CoAsP (P21/c)

This crystal was modelled from RhAsP (P21/c; itself a constructed crystal) by replacing Rh by Co.

We optimised the atoms and lattice with plane-wave HSE06 in VASP, keeping the symmetry. For comparison we relaxed it with r2SCAN (VASP) and the machine-learned potential MACE-MPA-0.

Computing times, on virtual CPUs of a shared AMD EPYC server
Method | k-points | One run
HSE06 (VASP) | 2×2×2 | 7.7 min on 6 CPUs
r2SCAN (VASP) | 5×4×5 | 3.4 min on 4 CPUs
TPSS (VASP) | 5×4×5 | 14 min on 1 CPU
r2SCAN0 (VASP) | 3×2×3 | 9.7 min on 12 CPUs
MACE-MPA-0 | n/a | under 1 s on 1 CPU
One run is the wall time to compute the 12-atom cell from scratch, at fixed geometry with those k-points, plus any analysis of its bands, orbitals and charges, which differs between methods. Semilocal runs correct the energies, forces and stresses of HSE06 (VASP) for a coarse k-mesh, and a single run's time leaves them out.

The properties listed below are for a state with no moment on Co. The formation energy's elemental references include orthorhombic P. Optical values are for the mean permittivity over polarisations, from direct transitions, broadened by 0.1 eV or more, and lack excitons, local fields and phonons. They have a k-mesh of their own (8×6×8), which can leave them a few per cent off. For HSE06 they come from its own bands, often on a coarser mesh. The onset of absorption is not the band gap. In tests on known crystals, it was typically 23% too low in PBEsol and 8% too low in r2SCAN, but 9% too high with the hybrid HSE06. The HSE06 k-mesh is coarse, which can put its gap about 0.1 eV off.

Property | Method and value
Band gap (eV) | HSE06 gives 0.60, r2SCAN gives 0.52
Formation energy (eV/atom) | HSE06 gives −0.402, r2SCAN gives −0.432, MACE-MPA-0 gives −0.443
Volume per atom (Å³) | HSE06 gives 13.75, r2SCAN gives 14.09, MACE-MPA-0 gives 14.39
Onset of strong absorption (10 per μm), in eV | HSE06 gives 1.50, r2SCAN gives 1.16

In HSE06 the conduction edge is mainly Co d. r2SCAN0 typically makes a semiconductor's gap 0.7 eV too wide. The hybrid r2SCAN0 in the program VASP disagrees on the band gap, giving 1.44 eV.

At 0 K, MACE-MPA-0 finds no imaginary vibration at the zone centre.

The crystal is monoclinic (P21/c). Its primitive cell in extended XYZ format, in Å:
12
Lattice="5.6782 0 -0.1503 0 5.6578 0 -2.3441 0 5.1961" pbc="T T T"
P -1.063 0.755 4.274
P 4.397 4.902 0.772
P 3.225 3.584 3.37
P 0.109 2.073 1.676
As 1.607 3.551 0.687
As 1.727 2.107 4.359
As 2.899 0.722 1.76
As 0.435 4.936 3.285
Co 0.743 0.05 1.073
Co 2.592 5.608 3.973
Co 3.764 2.879 1.375
Co -0.429 2.779 3.671